Relaxed crystal structures

Ca3Cu2Pb2As4 (P-3m1), relaxed in r2SCAN+rVV10:
{"group": "P-3m1", "cell": {"a": 4.155, "c": 17.516}, "sites": [["Ca", "1a", 0, 0, 0], ["Ca", "2c", 0, 0, 0.2249], ["Cu", "2d", "1/3", "2/3", 0.1139], ["Pb", "2d", "1/3", "2/3", 0.5875], ["As", "2d", "1/3", "2/3", 0.3262], ["As", "2d", "1/3", "2/3", 0.8879]]}

CaPd3As2 (P6/mmm), relaxed in r2SCAN+rVV10:
{"group": "P6/mmm", "cell": {"a": 5.7, "c": 3.919}, "sites": [["Ca", "1a", 0, 0, 0], ["Pd", "3g", 0.5, 0, 0.5], ["As", "2c", "1/3", "2/3", 0]]}

CaRu3As2 (P6/mmm), relaxed in r2SCAN+rVV10:
{"group": "P6/mmm", "cell": {"a": 5.606, "c": 3.725}, "sites": [["Ca", "1a", 0, 0, 0], ["Ru", "3g", 0.5, 0, 0.5], ["As", "2c", "1/3", "2/3", 0]]}

CaCu5As3 (Cmcm), relaxed in r2SCAN+rVV10:
{"group": "Cmcm", "cell": {"a": 3.84, "b": 12.607, "c": 11.822}, "sites": [["Ca", "4c", 0, 0.1661, 0.25], ["Cu", "4a", 0, 0, 0], ["Cu", "8f", 0, 0.8098, 0.0557], ["Cu", "8f", 0, 0.4399, 0.1434], ["As", "4c", 0, 0.8715, 0.25], ["As", "8f", 0, 0.6201, 0.0596]]}

CaRh5As3 (Cmcm), relaxed in r2SCAN+rVV10:
{"group": "Cmcm", "cell": {"a": 3.953, "b": 12.525, "c": 12.287}, "sites": [["Ca", "4c", 0, 0.1633, 0.25], ["Rh", "4a", 0, 0, 0], ["Rh", "8f", 0, 0.7968, 0.0725], ["Rh", "8f", 0, 0.4388, 0.139], ["As", "4c", 0, 0.8923, 0.25], ["As", "8f", 0, 0.6143, 0.0503]]}

CaCo3Cu2As3 (Cmcm), relaxed in r2SCAN+rVV10:
{"group": "Cmcm", "cell": {"a": 3.733, "b": 12.077, "c": 11.888}, "sites": [["Ca", "4c", 0, 0.1581, 0.25], ["Co", "4a", 0, 0, 0], ["Cu", "8f", 0, 0.804, 0.0715], ["Co", "8f", 0, 0.4406, 0.1421], ["As", "4c", 0, 0.9019, 0.25], ["As", "8f", 0, 0.6121, 0.0515]]}

CaRu2SiAs (I4mm), relaxed in r2SCAN+rVV10:
{"group": "I4mm", "cell": {"a": 4.169, "c": 9.861}, "sites": [["Ca", "2a", 0, 0, 0], ["Ru", "4b", 0, 0.5, 0.2478], ["As", "2a", 0, 0, 0.3724], ["Si", "2a", 0, 0, 0.6381]]}

CaPd5As3 (Cmcm), no spin, relaxed in r2SCAN+rVV10:
{"group": "Cmcm", "cell": {"a": 3.851, "b": 13.067, "c": 12.829}, "sites": [["Ca", "4c", 0, 0.1446, 0.25], ["Pd", "4a", 0, 0, 0], ["Pd", "8f", 0, 0.7954, 0.0756], ["Pd", "8f", 0, 0.4491, 0.1458], ["As", "4c", 0, 0.8759, 0.25], ["As", "8f", 0, 0.617, 0.0464]]}

CaPd3Cu2As3 (Cmcm), relaxed in r2SCAN+rVV10:
{"group": "Cmcm", "cell": {"a": 3.861, "b": 13.171, "c": 12.07}, "sites": [["Ca", "4c", 0, 0.1702, 0.25], ["Pd", "4a", 0, 0, 0], ["Pd", "8f", 0, 0.8, 0.0706], ["Cu", "8f", 0, 0.4457, 0.1462], ["As", "4c", 0, 0.885, 0.25], ["As", "8f", 0, 0.6172, 0.0573]]}

CaPd3Cu2As3 (Cmcm), no spin, relaxed in r2SCAN+rVV10:
{"group": "Cmcm", "cell": {"a": 3.871, "b": 12.798, "c": 12.389}, "sites": [["Ca", "4c", 0, 0.1553, 0.25], ["Pd", "4a", 0, 0, 0], ["Cu", "8f", 0, 0.7981, 0.0464], ["Pd", "8f", 0, 0.415, 0.1402], ["As", "4c", 0, 0.8503, 0.25], ["As", "8f", 0, 0.6139, 0.0642]]}

CaPd5SiAs2 (Cmcm), relaxed in r2SCAN+rVV10:
{"group": "Cmcm", "cell": {"a": 3.908, "b": 13.033, "c": 12.369}, "sites": [["Ca", "4c", 0, 0.1542, 0.25], ["Pd", "4a", 0, 0, 0], ["Pd", "8f", 0, 0.7932, 0.0781], ["Pd", "8f", 0, 0.4333, 0.1439], ["Si", "4c", 0, 0.8817, 0.25], ["As", "8f", 0, 0.6127, 0.0554]]}

CaIr2As2 (P4/nmm), relaxed in r2SCAN+rVV10:
{"group": "P4/nmm", "origin": 2, "cell": {"a": 4.231, "c": 9.956}, "sites": [["Ca", "2c", 0.25, 0.25, 0.7438], ["Ir", "2a", 0.75, 0.25, 0], ["Ir", "2c", 0.25, 0.25, 0.3797], ["As", "2b", 0.75, 0.25, 0.5], ["As", "2c", 0.25, 0.25, 0.1377]]}

CaRu2GeAs (I4mm), relaxed in r2SCAN+rVV10:
{"group": "I4mm", "cell": {"a": 4.207, "c": 10.045}, "sites": [["Ca", "2a", 0, 0, 0], ["Ru", "4b", 0, 0.5, 0.2511], ["As", "2a", 0, 0, 0.3672], ["Ge", "2a", 0, 0, 0.632]]}

CaRu2SiAs (P4/nmm), relaxed in r2SCAN+rVV10:
{"group": "P4/nmm", "origin": 2, "cell": {"a": 4.17, "c": 9.884}, "sites": [["Ca", "2c", 0.25, 0.25, 0.7449], ["Ru", "2a", 0.75, 0.25, 0], ["Ru", "2b", 0.75, 0.25, 0.5], ["As", "2c", 0.25, 0.25, 0.1259], ["Si", "2c", 0.25, 0.25, 0.3927]]}

CaRu2SiAs (P4/mmm), relaxed in r2SCAN+rVV10:
{"group": "P4/mmm", "cell": {"a": 4.172, "c": 9.945}, "sites": [["Ca", "1a", 0, 0, 0], ["Ca", "1d", 0.5, 0.5, 0.5], ["Ru", "4i", 0, 0.5, 0.2559], ["As", "2h", 0.5, 0.5, 0.1394], ["Si", "2g", 0, 0, 0.371]]}
